Relaxed point defects in PtP4F12 (I-43m)

Each is one defect in a periodic cell, named by the atoms that it adds and removes. Nearby atoms may have rearranged, and its site needn't be the most stable one. Unless it was free, the lattice is the bulk crystal's, which may come from another functional.

One interstitial P atom (F48P17Pt4, charge +3), loosely relaxed in r2SCAN+rVV10:
69
Lattice="-8.0257 -8.0257 0 -8.0257 0 -8.0257 0 -8.0257 -8.0257" pbc="T T T"
P -14.672 -14.806 -14.774
P -8.781 -9.533 -14.648
P -10.768 -13.328 -13.318
P -13.587 -11.227 -13.283
F -6.76 -6.848 -13.231
F -8.919 -9.316 -13.119
Pt -12.132 -12.12 -11.995
F -9.425 -7.019 -10.964
F -9.171 -11.414 -10.8
F -6.83 -9.191 -10.812
F -6.919 -5.315 -10.786
F -5.138 -6.874 -10.713
P -10.667 -11.126 -10.577
P -5.385 -5.355 -10.631
F -10.625 -9.587 -10.546
P -14.64 -9.335 -9.489
F -6.707 -2.853 -9.469
F -13.104 -9.178 -9.379
P -9.481 -6.801 -9.412
F -9.46 -5.237 -9.423
P -9.12 -14.819 -9.241
P -6.787 -9.248 -9.248
F -11.021 -6.988 -9.232
F -10.818 -11.405 -9.071
F -6.955 -10.796 -9.103
F -5.234 -9.195 -9.07
F -5.229 -5.119 -9.121
F -8.858 -13.317 -9.008
F -2.621 -6.832 -9.019
Pt -8.104 -7.911 -8.054
Pt -7.87 -0.174 -7.999
F -7.284 -4.91 -7.045
F -6.897 -13.289 -6.945
F -13.136 -6.807 -6.904
P -6.956 -6.426 -6.853
F -5.402 -6.293 -6.945
F -2.73 -4.88 -6.887
F -5.155 -2.8 -6.852
F -5.497 -11.104 -6.794
F -9.148 -10.744 -6.752
F -10.867 -9.146 -6.77
F -10.835 -5.155 -6.827
P -9.305 -9.176 -6.686
F -9.111 -3.004 -6.692
F -3.224 -9.442 -6.349
F -3.231 -7.186 -5.762
F -5.248 -8.488 -5.648
P -2.566 -4.756 -5.362
F -7.041 -6.486 -5.293
P -5.26 -2.619 -5.316
F -10.934 -6.829 -5.152
F -1.103 -5.233 -5.246
F -6.791 -2.843 -5.15
F -5.225 -1.075 -5.237
F -7.092 -11.211 -5.066
F -9.163 -9.034 -5.135
P -3.763 -8.54 -5.124
F -9.254 -5.171 -5.05
Pt -3.892 -3.822 -3.993
F -6.79 -9.068 -2.978
F -5.165 -6.617 -2.997
F -6.793 -4.915 -2.898
F -9.059 -6.848 -2.756
P -5.269 -5.09 -2.741
F -1.158 -2.7 -2.628
F -2.841 -1.053 -2.616
P -2.7 -2.591 -2.526
F -5.153 -5.069 -1.202
F -2.888 -2.786 -1.004

One interstitial P atom (F48P17Pt4, charge -1), loosely relaxed in r2SCAN+rVV10:
69
Lattice="-8.0257 -8.0257 0 -8.0257 0 -8.0257 0 -8.0257 -8.0257" pbc="T T T"
P -9.275 -9.215 -14.77
P -14.639 -14.462 -14.684
P -10.675 -13.284 -13.341
P -13.265 -10.668 -13.283
F -9.333 -9.358 -13.215
P -6.139 -6.934 -12.642
F -7.608 -7.499 -12.218
Pt -12.035 -12.067 -12.116
F -6.777 -9.596 -10.903
P -5.596 -5.316 -10.913
F -9.271 -10.862 -10.828
F -11.009 -9.281 -10.793
F -9.666 -6.899 -10.812
F -7.144 -4.937 -10.844
P -10.836 -10.839 -10.722
F -5.455 -6.729 -10.131
F -5.367 -4.608 -9.455
F -9.171 -13.105 -9.289
P -6.765 -9.49 -9.347
P -9.476 -6.819 -9.271
P -9.254 -14.665 -9.233
F -10.925 -10.968 -9.162
F -5.218 -9.382 -9.178
F -2.783 -6.771 -9.158
F -9.335 -5.27 -9.168
F -6.927 -11.011 -9.05
P -14.747 -9.147 -9.126
F -13.188 -9.181 -9.01
F -6.999 -2.645 -9.008
F -10.983 -6.936 -8.884
Pt -8.048 -8.109 -8.148
Pt -7.972 -15.848 -7.882
F -13.129 -6.407 -7.165
F -5.179 -6.775 -7.132
F -6.966 -5.231 -7.088
F -5.042 -3.318 -7.093
F -9.114 -2.713 -7.065
F -2.794 -9.118 -6.991
P -6.731 -6.764 -6.97
F -6.882 -12.906 -6.896
F -10.818 -9.288 -6.928
F -2.64 -5.217 -6.88
F -10.65 -5.057 -6.867
F -9.13 -10.926 -6.835
F -5.193 -10.66 -6.822
P -9.268 -9.372 -6.802
F -5.074 -1.434 -5.711
P -5.2 -2.972 -5.587
F -6.755 -3.049 -5.473
F -6.768 -6.863 -5.408
F -9.174 -9.186 -5.255
F -2.768 -6.915 -5.26
F -10.708 -6.831 -5.336
P -2.605 -5.366 -5.328
F -6.802 -10.651 -5.11
F -5.024 -9.126 -5.055
F -1.066 -5.276 -5.122
F -9.128 -5.122 -5.081
Pt -3.948 -4.077 -4.128
F -6.818 -5.208 -3.031
F -5.141 -6.855 -2.852
F -1.195 -2.775 -2.903
F -2.932 -1.186 -2.929
P -5.272 -5.3 -2.845
P -2.751 -2.732 -2.825
F -6.806 -9.039 -2.66
F -9.11 -6.905 -2.746
F -5.22 -5.078 -1.309
F -2.892 -2.864 -1.278

One interstitial P atom (F48P17Pt4, charge -3), loosely relaxed in r2SCAN+rVV10:
69
Lattice="-8.0257 -8.0257 0 -8.0257 0 -8.0257 0 -8.0257 -8.0257" pbc="T T T"
P -14.734 -14.721 -14.752
P -9.291 -9.199 -14.782
F -9.124 -9.05 -13.249
F -6.835 -6.897 -13.213
P -12.98 -10.856 -12.999
Pt -12.028 -12.724 -12.056
P -12.033 -9.226 -12.04
F -9.486 -10.724 -11.156
P -11.078 -10.861 -11.097
F -9.22 -6.451 -11.013
F -6.872 -9.525 -10.831
F -6.879 -5.411 -10.818
P -5.339 -5.691 -10.713
F -5.433 -7.265 -10.623
F -10.097 -8.3 -10.109
F -11.138 -10.732 -9.504
P -9.45 -6.855 -9.474
P -9.318 -14.718 -9.34
F -9.286 -13.164 -9.295
P -14.776 -9.212 -9.297
F -10.986 -6.433 -9.258
F -5.219 -9.528 -9.177
P -6.806 -9.425 -9.244
F -2.831 -6.896 -9.217
F -5.233 -5.414 -9.173
F -6.852 -2.736 -9.196
F -13.242 -9.075 -9.131
F -9.07 -5.268 -9.104
F -7.04 -10.974 -9.012
Pt -8.017 -15.935 -8.033
Pt -8.014 -8.112 -8.037
F -9.006 -10.978 -7.063
F -6.957 -5.266 -6.984
F -10.812 -9.514 -6.898
F -2.797 -9.054 -6.925
F -13.196 -6.887 -6.871
F -10.793 -5.432 -6.905
F -2.786 -4.945 -6.915
F -5.187 -2.931 -6.897
F -6.751 -13.168 -6.763
P -9.224 -9.426 -6.832
F -5.045 -6.442 -6.834
F -9.199 -2.725 -6.844
F -4.894 -10.717 -6.564
P -6.582 -6.852 -6.602
F -5.942 -8.293 -5.952
F -10.602 -7.272 -5.441
F -2.623 -6.733 -5.416
P -10.688 -5.697 -5.362
P -2.657 -5.182 -5.378
P -5.309 -2.798 -5.35
F -9.147 -5.424 -5.262
F -1.118 -4.951 -5.256
F -5.226 -1.235 -5.274
F -9.157 -9.527 -5.246
F -6.857 -2.92 -5.238
F -6.8 -6.428 -5.066
F -6.546 -10.723 -4.912
Pt -3.993 -4.009 -4.03
F -9.167 -6.881 -2.852
F -6.917 -9.071 -2.805
F -6.879 -4.913 -2.809
F -1.122 -2.94 -2.84
F -2.741 -1.24 -2.803
P -5.345 -5.164 -2.68
P -2.668 -2.803 -2.716
F -5.403 -6.715 -2.623
F -2.779 -2.921 -1.168
F -5.216 -4.913 -1.145

One interstitial P atom (F48P17Pt4, charge +2, atomic moments summing to 0.6 μB), loosely relaxed in r2SCAN+rVV10:
69
Lattice="-8.0257 -8.0257 0 -8.0257 0 -8.0257 0 -8.0257 -8.0257" pbc="T T T"
P -14.738 -14.677 -14.781
P -8.763 -9.418 -14.502
P -13.136 -11.218 -13.2
F -6.818 -6.717 -13.237
F -8.899 -9.143 -12.993
Pt -11.903 -12.404 -11.818
F -9.405 -6.924 -10.979
F -6.976 -5.134 -10.959
F -10.822 -9.532 -10.9
F -6.837 -9.321 -10.838
F -9.073 -11.092 -10.675
F -5.451 -6.928 -10.702
P -5.486 -5.386 -10.655
P -10.612 -11.038 -10.552
P -14.722 -9.303 -9.436
F -13.183 -9.16 -9.358
P -9.479 -6.737 -9.427
F -9.49 -5.175 -9.397
F -6.798 -2.82 -9.399
P -6.745 -9.233 -9.281
F -11.013 -6.972 -9.257
P -9.263 -14.856 -9.217
F -9.115 -13.327 -9.062
F -5.194 -9.115 -9.149
F -5.478 -5.151 -9.133
F -10.769 -10.964 -9.019
F -6.857 -10.757 -8.966
F -2.757 -6.971 -8.99
Pt -8.073 -7.854 -8.123
Pt -7.929 -0.114 -7.949
F -7.011 -13.181 -6.983
F -8.818 -10.771 -6.872
F -13.197 -6.652 -6.894
P -6.885 -6.435 -6.864
F -5.319 -6.342 -6.944
F -7.181 -4.904 -6.906
F -2.742 -4.847 -6.856
F -5.1 -2.726 -6.891
F -10.744 -5.233 -6.762
F -4.994 -11.491 -6.7
F -10.677 -9.333 -6.712
P -9.12 -9.248 -6.729
F -9.211 -2.867 -6.498
F -5.647 -8.842 -6.386
F -3.328 -9.223 -6.086
F -2.806 -6.667 -5.385
F -6.933 -6.652 -5.311
P -2.689 -5.101 -5.317
F -6.794 -2.684 -5.267
P -5.216 -2.592 -5.338
F -5.121 -1.034 -5.251
F -8.875 -9.127 -5.19
P -4.624 -8.964 -5.193
F -10.755 -7.042 -5.233
P -10.629 -5.505 -5.248
F -9.108 -5.345 -5.06
F -1.141 -5.031 -5.132
F -6.653 -11.184 -4.984
Pt -4.017 -3.892 -4.007
F -6.891 -9.06 -2.929
F -5.309 -6.72 -2.892
F -6.903 -4.997 -2.854
P -5.352 -5.16 -2.752
F -1.203 -2.715 -2.774
F -2.88 -1.071 -2.819
F -9.188 -6.944 -2.729
P -2.76 -2.622 -2.674
F -5.234 -5.093 -1.197
F -2.876 -2.703 -1.118

One interstitial P atom (F48P17Pt4, charge -2, atomic moments summing to 0.5 μB), loosely relaxed in r2SCAN+rVV10:
69
Lattice="-8.0257 -8.0257 0 -8.0257 0 -8.0257 0 -8.0257 -8.0257" pbc="T T T"
P -14.685 -14.623 -14.777
P -9.358 -9.249 -14.782
P -10.707 -13.274 -13.343
P -13.262 -10.743 -13.258
F -9.312 -9.269 -13.215
P -13.942 -14.643 -12.729
F -7.285 -7.457 -12.193
Pt -11.939 -11.989 -12.057
F -6.718 -9.6 -10.859
F -9.197 -10.756 -10.771
F -9.509 -6.85 -10.842
P -5.538 -5.338 -10.825
P -10.773 -10.773 -10.674
F -10.96 -9.206 -10.739
F -7.046 -4.793 -10.728
F -5.667 -6.761 -9.962
P -9.316 -14.687 -9.331
F -9.176 -13.124 -9.314
P -6.744 -9.489 -9.308
P -9.417 -6.814 -9.289
F -2.855 -6.714 -9.301
F -5.206 -4.66 -9.342
P -14.839 -9.227 -9.212
F -10.831 -10.866 -9.098
F -5.201 -9.389 -9.099
F -13.278 -9.212 -9.055
F -9.292 -5.266 -9.128
F -7.027 -2.735 -9.074
F -6.92 -11.009 -9.008
F -10.944 -6.937 -8.995
Pt -8.054 -8.122 -8.108
Pt -0.093 -7.935 -8.017
F -13.248 -6.689 -7.454
F -6.92 -13.083 -7.145
F -5.177 -6.814 -7.067
F -6.928 -5.231 -7.114
F -5.109 -3.176 -7.058
F -9.216 -2.776 -6.959
F -2.897 -9.178 -6.896
P -6.731 -6.765 -6.947
F -2.677 -5.216 -6.917
F -10.867 -5.117 -6.877
F -9.136 -10.921 -6.757
F -5.193 -10.825 -6.803
F -10.822 -9.279 -6.8
P -9.264 -9.364 -6.743
F -5.196 -1.367 -5.571
P -5.25 -2.912 -5.534
F -6.806 -6.815 -5.382
P -2.622 -5.349 -5.366
F -6.794 -3.072 -5.395
F -2.827 -6.89 -5.267
F -10.649 -6.827 -5.291
F -9.132 -5.08 -5.274
F -9.104 -9.158 -5.202
F -1.082 -5.299 -5.176
F -6.805 -10.828 -5.109
F -5.163 -9.167 -5.132
Pt -3.941 -4.046 -4.145
F -6.79 -5.146 -2.967
F -9.141 -6.84 -2.858
F -1.175 -2.772 -2.938
F -2.909 -1.172 -2.929
F -6.834 -9.142 -2.755
F -5.138 -6.812 -2.816
P -5.24 -5.255 -2.826
P -2.727 -2.717 -2.842
F -5.122 -4.989 -1.306
F -2.854 -2.866 -1.296

One interstitial F atom (F49P16Pt4, charge +1), loosely relaxed in r2SCAN+rVV10:
69
Lattice="-8.0257 -8.0257 0 -8.0257 0 -8.0257 0 -8.0257 -8.0257" pbc="T T T"
P -14.723 -14.688 -14.829
P -9.226 -9.171 -14.847
P -10.757 -13.453 -13.318
F -9.069 -8.987 -13.313
F -6.855 -6.806 -13.277
F -10.887 -10.73 -13.138
Pt -12.016 -11.958 -12.036
F -5.014 -6.741 -11.05
F -6.728 -5.093 -11.006
F -6.858 -9.104 -10.853
F -9.188 -6.857 -10.856
P -13.241 -13.266 -10.836
F -9.271 -10.913 -10.665
F -10.925 -9.258 -10.598
P -10.789 -10.782 -10.459
P -9.268 -14.706 -9.365
P -14.748 -9.325 -9.347
F -13.185 -9.312 -9.251
P -6.74 -9.252 -9.305
P -9.306 -6.71 -9.308
F -5.05 -5.106 -9.322
F -9.216 -13.147 -9.227
F -6.808 -10.807 -9.219
F -5.193 -9.087 -9.186
F -10.859 -6.769 -9.19
F -2.795 -6.829 -9.213
F -9.134 -5.162 -9.219
F -6.905 -2.843 -9.161
F -10.955 -11.001 -8.95
Pt -8.043 -8.001 -8.004
F -2.738 -9.008 -6.966
F -6.841 -13.132 -6.868
F -5.198 -6.854 -6.874
F -6.835 -5.157 -6.923
F -9.101 -2.69 -6.93
F -5.34 -10.909 -6.77
F -9.2 -10.838 -6.838
F -10.872 -9.178 -6.826
F -13.158 -6.729 -6.833
F -10.909 -5.189 -6.805
F -2.867 -5.191 -6.835
F -5.224 -2.813 -6.831
P -9.319 -9.286 -6.724
P -6.745 -6.704 -6.749
P -5.56 -10.78 -5.253
P -2.76 -5.279 -5.278
P -5.322 -2.701 -5.275
F -9.194 -9.171 -5.173
F -10.881 -6.953 -5.183
F -6.858 -6.769 -5.196
F -1.203 -5.189 -5.173
F -5.216 -1.144 -5.174
F -7.07 -10.998 -5.105
F -5.424 -9.255 -5.116
F -2.895 -6.826 -5.136
F -9.243 -5.205 -5.149
F -6.873 -2.818 -5.149
Pt -4.027 -3.977 -4.001
F -6.829 -9.308 -2.884
F -9.233 -6.749 -2.904
F -5.199 -6.823 -2.832
F -6.865 -5.153 -2.828
F -1.196 -2.834 -2.815
F -2.842 -1.151 -2.819
P -5.31 -5.267 -2.723
P -2.75 -2.708 -2.711
F -5.193 -5.152 -1.17
F -2.873 -2.826 -1.16
Pt -7.926 -7.922 -0.11

One interstitial F atom (F49P16Pt4, charge -1), loosely relaxed in r2SCAN+rVV10:
69
Lattice="-8.0257 -8.0257 0 -8.0257 0 -8.0257 0 -8.0257 -8.0257" pbc="T T T"
P -9.395 -9.358 -14.8
P -14.862 -14.801 -14.738
P -10.791 -13.343 -13.433
F -9.265 -9.231 -13.26
F -6.94 -6.896 -13.186
Pt -12.07 -11.999 -12.258
P -13.25 -13.189 -10.855
P -10.681 -10.621 -10.866
F -11.71 -9.305 -10.904
F -6.805 -9.004 -10.939
F -9.083 -6.774 -10.941
F -5.127 -6.734 -10.892
F -6.796 -5.076 -10.883
F -9.412 -11.705 -10.839
F -9.523 -9.513 -10.795
F -6.917 -10.763 -9.379
P -6.748 -9.215 -9.395
F -10.836 -6.875 -9.376
P -9.288 -6.705 -9.398
F -10.951 -10.83 -9.318
F -9.238 -5.148 -9.254
F -5.072 -5.019 -9.297
P -9.383 -14.713 -9.191
P -14.758 -9.309 -9.213
F -5.192 -9.161 -9.239
F -2.909 -6.822 -9.102
F -6.838 -2.838 -9.122
F -13.253 -9.151 -8.895
F -9.249 -13.215 -8.834
Pt -8.015 -7.953 -8.068
Pt -0.079 -8.056 -8.003
F -9.221 -10.815 -6.965
F -5.397 -10.819 -6.987
F -10.874 -9.137 -6.968
F -10.879 -5.343 -6.981
F -2.921 -9.236 -6.882
F -5.184 -6.774 -6.937
F -6.849 -5.112 -6.945
F -9.281 -2.885 -6.885
F -6.969 -13.252 -6.828
P -9.324 -9.264 -6.84
F -13.311 -6.875 -6.841
P -6.737 -6.664 -6.8
F -2.97 -5.135 -6.789
F -5.147 -2.888 -6.81
P -5.378 -10.717 -5.415
F -9.239 -9.177 -5.281
F -5.317 -9.148 -5.347
F -9.223 -5.267 -5.324
P -5.298 -2.708 -5.271
F -6.933 -10.841 -5.202
F -10.929 -6.871 -5.19
F -6.811 -6.731 -5.241
P -2.796 -5.269 -5.248
F -1.242 -5.15 -5.194
F -6.852 -2.785 -5.188
F -5.154 -1.156 -5.215
F -2.902 -6.82 -5.143
Pt -4.039 -3.969 -3.95
F -1.168 -2.8 -2.874
F -2.817 -1.122 -2.872
F -5.23 -6.783 -2.765
F -6.876 -5.106 -2.766
F -6.69 -9.192 -2.74
F -9.267 -6.61 -2.715
P -5.331 -5.235 -2.651
P -2.717 -2.673 -2.727
F -2.797 -2.752 -1.171
F -5.211 -5.117 -1.1

Pt in place of one P atom (F48P15Pt5, charge +1), loosely relaxed in r2SCAN+rVV10:
68
Lattice="-8.0257 -8.0257 0 -8.0257 0 -8.0257 0 -8.0257 -8.0257" pbc="T T T"
P -9.484 -9.58 -15.028
Pt -15.119 -14.017 -14.516
F -9.213 -9.508 -13.517
P -13.461 -10.823 -13.362
P -10.875 -13.439 -13.315
F -6.769 -6.903 -12.857
Pt -12.108 -12.038 -12.094
F -10.875 -9.146 -11.174
F -9.243 -10.843 -10.999
F -6.791 -9.037 -10.978
P -10.791 -10.684 -10.92
F -9.117 -6.804 -10.892
P -13.358 -13.202 -10.667
F -6.877 -4.985 -10.666
F -5.264 -6.726 -10.638
F -6.81 -10.822 -9.468
F -10.93 -10.65 -9.366
P -6.676 -9.276 -9.445
F -5.117 -9.206 -9.32
P -9.245 -6.764 -9.336
F -9.793 -13.241 -9.166
F -10.788 -6.971 -9.239
F -9.229 -5.209 -9.163
F -5.087 -4.929 -9.141
P -9.73 -14.759 -8.998
F -3.183 -7.133 -8.974
F -6.761 -2.631 -8.657
P -14.612 -9.129 -8.64
F -13.102 -8.956 -8.499
Pt -7.944 -8.046 -8.08
F -7.415 -12.883 -8.029
Pt -0.243 -7.897 -7.735
F -9.188 -3.027 -7.271
F -13.453 -6.633 -7.107
F -2.982 -9.481 -7.033
F -9.284 -10.865 -6.949
F -5.37 -10.908 -6.891
F -10.814 -9.085 -6.939
F -2.816 -5.302 -6.911
F -6.84 -5.226 -6.865
F -4.928 -3.008 -6.856
P -9.274 -9.308 -6.828
F -5.143 -6.858 -6.783
F -10.943 -5.364 -6.844
P -6.709 -6.78 -6.743
F -0.908 -5.228 -5.523
P -2.541 -5.407 -5.377
F -9.162 -9.219 -5.27
F -2.494 -6.969 -5.306
P -5.06 -2.851 -5.312
F -6.979 -11.024 -5.175
F -5.407 -9.268 -5.196
F -6.876 -6.878 -5.194
F -6.612 -2.976 -5.202
F -4.961 -1.309 -5.208
F -11.026 -6.945 -5.081
F -9.32 -5.326 -5.148
Pt -3.738 -4.141 -4.059
F -2.797 -1.211 -2.975
F -6.596 -5.206 -2.851
F -4.98 -6.906 -2.755
P -2.568 -2.739 -2.788
F -1.008 -2.736 -2.779
P -5.058 -5.353 -2.705
F -9.324 -7.102 -2.413
F -6.752 -8.833 -2.121
F -4.907 -5.118 -1.19
F -2.785 -2.784 -1.239

Pt in place of one P atom (F48P15Pt5, charge -1, atomic moments summing to 1.8 μB), loosely relaxed in r2SCAN+rVV10:
68
Lattice="-8.0257 -8.0257 0 -8.0257 0 -8.0257 0 -8.0257 -8.0257" pbc="T T T"
P -9.336 -9.373 -14.746
Pt -14.955 -14.543 -14.561
F -12.998 -13.858 -13.929
P -11.069 -13.404 -13.424
P -13.346 -10.727 -13.305
F -9.261 -9.276 -13.195
F -7.03 -7.708 -13.086
Pt -12.089 -11.921 -11.93
F -9.114 -10.867 -10.868
F -9.146 -6.901 -10.876
F -5.118 -6.813 -10.902
F -6.873 -5.256 -10.902
P -10.674 -10.751 -10.75
F -10.752 -9.184 -10.828
F -6.654 -9.137 -10.798
P -13.34 -13.298 -10.735
P -9.349 -14.766 -9.377
P -14.81 -9.378 -9.367
F -9.273 -13.214 -9.301
F -2.88 -6.87 -9.259
P -9.263 -6.776 -9.328
F -6.853 -2.913 -9.262
F -10.753 -10.851 -9.185
F -13.262 -9.222 -9.209
P -6.595 -9.242 -9.247
F -10.808 -6.948 -9.213
F -9.213 -5.217 -9.236
F -5.286 -5.238 -9.167
F -6.659 -10.792 -9.144
F -5.052 -9.072 -9.073
Pt -7.964 -8.002 -8.009
F -7.067 -13.072 -7.725
F -10.811 -9.21 -6.973
F -9.148 -10.871 -6.908
F -2.869 -9.269 -6.851
F -10.945 -5.191 -6.949
F -2.731 -5.188 -6.851
F -5.161 -2.921 -6.886
F -5.123 -10.885 -6.82
P -9.268 -9.323 -6.787
F -7.029 -5.113 -6.776
F -9.224 -2.901 -6.845
P -6.827 -6.656 -6.658
F -5.263 -6.663 -6.67
F -6.879 -10.906 -5.263
P -2.677 -5.296 -5.296
P -5.224 -2.72 -5.337
F -4.919 -1.202 -5.294
F -9.231 -9.227 -5.228
F -5.304 -9.159 -5.238
F -10.979 -6.935 -5.24
F -2.728 -6.852 -5.192
F -9.488 -5.194 -5.178
F -6.773 -2.673 -5.19
F -7.024 -6.783 -5.115
F -1.142 -5.105 -5.108
Pt -3.998 -4.043 -4.035
F -6.849 -9.283 -2.902
F -9.249 -6.882 -2.904
F -5.163 -6.894 -2.915
F -1.18 -2.855 -2.855
F -2.855 -1.203 -2.868
P -5.229 -5.345 -2.717
F -6.779 -5.199 -2.679
P -2.735 -2.753 -2.749
F -4.933 -5.299 -1.197
F -2.851 -2.865 -1.198
Pt -0.178 -0.157 -0.15

Pt in place of one P atom (F48P15Pt5, charge -2, atomic moments summing to 1 μB), loosely relaxed in r2SCAN+rVV10:
68
Lattice="-8.0257 -8.0257 0 -8.0257 0 -8.0257 0 -8.0257 -8.0257" pbc="T T T"
P -9.4 -9.305 -14.719
Pt -15.045 -14.378 -14.415
P -13.358 -10.849 -13.384
F -9.355 -9.243 -13.154
F -7.084 -7.604 -12.985
Pt -12.105 -12.051 -12.063
F -10.968 -9.248 -10.911
F -9.156 -7.035 -10.914
F -5.231 -6.898 -10.884
F -6.879 -5.221 -10.949
P -13.341 -13.361 -10.83
P -10.789 -10.811 -10.823
F -9.216 -10.806 -10.814
F -6.723 -9.173 -10.842
P -9.267 -6.812 -9.377
F -9.177 -5.255 -9.39
P -9.408 -14.761 -9.326
F -9.392 -13.194 -9.304
F -10.969 -10.906 -9.261
P -6.646 -9.282 -9.294
F -10.814 -6.938 -9.25
F -2.955 -6.879 -9.288
F -5.261 -5.21 -9.259
F -6.736 -10.83 -9.2
P -14.797 -9.209 -9.204
F -13.231 -9.078 -9.072
F -5.097 -9.141 -9.138
F -6.817 -2.76 -9.134
Pt -0.211 -8.084 -8.07
Pt -7.979 -8.029 -8.035
F -7.131 -13.002 -7.696
F -9.162 -10.909 -7.048
F -10.818 -9.245 -6.951
F -10.3 -5.208 -6.954
F -5.24 -10.923 -6.92
F -5.163 -2.909 -6.856
P -9.27 -9.372 -6.825
F -2.949 -9.266 -6.814
F -6.997 -5.15 -6.802
F -2.775 -5.134 -6.794
F -9.243 -2.83 -6.824
P -6.825 -6.694 -6.687
F -5.259 -6.73 -6.724
F -12.195 -6.125 -6.229
P -10.842 -5.478 -5.478
F -9.178 -9.383 -5.268
F -5.311 -9.276 -5.253
P -5.281 -2.668 -5.318
F -4.98 -1.151 -5.301
F -6.894 -10.997 -5.248
F -10.418 -6.986 -5.183
P -2.75 -5.234 -5.239
F -6.832 -2.63 -5.222
F -6.996 -6.831 -5.145
F -2.78 -6.788 -5.129
F -1.233 -4.999 -5.001
F -9.32 -5.037 -4.946
Pt -4.075 -3.981 -3.987
F -5.152 -6.852 -2.909
F -1.214 -2.855 -2.863
F -6.815 -9.133 -2.755
F -9.238 -6.906 -2.845
F -2.858 -1.172 -2.848
P -5.283 -5.313 -2.679
P -2.762 -2.721 -2.724
F -6.834 -5.229 -2.646
F -4.98 -5.283 -1.163
F -2.85 -2.841 -1.173

Pt in place of one F atom (F47P16Pt5, charge +1), loosely relaxed in r2SCAN+rVV10:
68
Lattice="-8.0257 -8.0257 0 -8.0257 0 -8.0257 0 -8.0257 -8.0257" pbc="T T T"
Pt -7.968 -8.004 -15.702
P -14.532 -14.573 -14.849
P -9.381 -9.415 -14.7
P -10.719 -13.339 -13.262
P -13.321 -10.637 -13.342
F -9.397 -9.464 -13.145
Pt -7.077 -7.547 -13.14
Pt -12.124 -12.056 -12.094
F -5.781 -6.793 -11.291
F -7.141 -9.076 -11.077
P -13.576 -13.25 -10.951
F -7.06 -4.845 -10.987
F -9.225 -6.819 -10.877
F -9.307 -11.009 -10.776
P -10.856 -10.862 -10.699
F -10.93 -9.305 -10.737
F -5.279 -9.039 -9.615
F -6.852 -10.772 -9.461
P -6.824 -9.217 -9.505
F -5.394 -5.436 -9.417
P -9.35 -6.703 -9.315
F -11.032 -11.067 -9.167
F -10.898 -6.828 -9.214
F -9.243 -5.153 -9.205
P -9.252 -14.775 -9.034
F -9.113 -13.234 -8.995
P -14.705 -9.311 -9.02
F -13.162 -9.165 -8.988
F -2.767 -6.902 -9.005
F -6.814 -2.83 -8.951
Pt -8.018 -8.002 -8.105
F -13.015 -6.62 -7.153
F -10.818 -9.188 -6.961
F -6.695 -13.034 -6.922
F -9.153 -10.859 -6.929
F -5.233 -10.649 -6.874
F -2.87 -9.248 -6.921
F -5.173 -6.844 -6.911
F -6.85 -5.185 -6.884
F -9.213 -2.903 -6.942
F -4.999 -2.9 -6.876
P -9.273 -9.31 -6.81
P -6.724 -6.738 -6.8
F -10.692 -5.255 -6.794
F -2.789 -5.2 -6.837
F -9.192 -9.197 -5.26
F -6.851 -6.885 -5.254
P -2.635 -5.348 -5.29
P -5.112 -2.783 -5.327
F -6.844 -10.67 -5.155
F -2.706 -6.91 -5.225
F -1.085 -5.183 -5.214
F -6.676 -2.742 -5.238
F -4.846 -1.246 -5.192
F -5.075 -9.112 -5.09
F -10.812 -6.859 -5.07
F -9.191 -5.145 -4.987
Pt -3.925 -4.087 -4.007
F -6.84 -5.149 -2.972
F -2.829 -1.202 -2.927
F -5.241 -6.866 -2.793
P -5.302 -5.307 -2.767
F -1.13 -2.817 -2.795
P -2.687 -2.745 -2.737
F -6.902 -9.125 -2.518
F -9.023 -6.969 -2.526
F -5.279 -5.114 -1.219
F -2.849 -2.776 -1.183

Pt in place of one F atom (F47P16Pt5, charge +3, atomic moments summing to 1.6 μB), loosely relaxed in r2SCAN+rVV10:
68
Lattice="-8.0257 -8.0257 0 -8.0257 0 -8.0257 0 -8.0257 -8.0257" pbc="T T T"
Pt -7.903 -7.956 -15.66
P -14.423 -14.474 -14.988
P -9.364 -9.392 -14.677
P -13.319 -10.58 -13.271
Pt -6.849 -7.606 -13.296
P -10.744 -13.313 -13.236
F -9.374 -9.395 -13.133
Pt -12.156 -12.052 -12.054
F -5.826 -6.811 -11.373
F -7.166 -9.059 -11.108
P -13.621 -13.262 -10.961
F -9.349 -7.015 -10.957
F -7.11 -4.88 -10.996
F -9.314 -11.058 -10.729
F -10.914 -9.337 -10.679
P -10.861 -10.897 -10.646
F -5.253 -8.919 -9.691
P -6.777 -9.114 -9.581
F -6.841 -10.64 -9.381
P -9.505 -6.886 -9.423
F -5.469 -5.544 -9.438
F -11.027 -7.015 -9.255
F -9.341 -5.359 -9.265
P -9.185 -14.882 -9.153
F -9.032 -13.353 -9.126
F -11.035 -11.096 -9.112
P -14.704 -9.303 -9.067
F -2.682 -7.022 -9.058
F -13.177 -9.123 -8.995
F -6.818 -2.803 -8.909
Pt -8.048 -7.983 -8.099
F -12.933 -6.514 -7.349
F -2.832 -9.229 -6.951
F -2.77 -5.095 -6.95
F -6.626 -12.953 -6.947
F -5.106 -7.023 -6.858
F -9.138 -2.861 -6.924
F -9.253 -10.608 -6.847
F -5.212 -10.535 -6.804
F -10.932 -8.936 -6.835
F -6.782 -5.351 -6.837
F -10.653 -5.196 -6.765
F -5.012 -2.754 -6.798
P -9.407 -9.081 -6.677
P -6.632 -6.884 -6.701
F -2.612 -6.863 -5.403
P -2.564 -5.302 -5.422
F -1.017 -5.125 -5.368
P -5.131 -2.836 -5.253
F -9.236 -8.958 -5.155
F -6.806 -7.042 -5.179
F -6.687 -2.909 -5.163
F -6.848 -10.561 -5.12
F -10.913 -6.835 -5.094
F -5.018 -9.072 -4.969
F -9.22 -5.195 -4.904
F -4.982 -1.294 -4.916
Pt -3.859 -4.137 -4.03
F -6.862 -5.049 -3.124
F -5.352 -6.822 -2.761
P -5.353 -5.266 -2.827
F -2.803 -1.286 -2.836
P -2.65 -2.827 -2.665
F -6.919 -9.143 -2.551
F -8.94 -7.144 -2.616
F -1.095 -2.888 -2.644
F -5.388 -4.981 -1.297
F -2.905 -2.912 -1.131
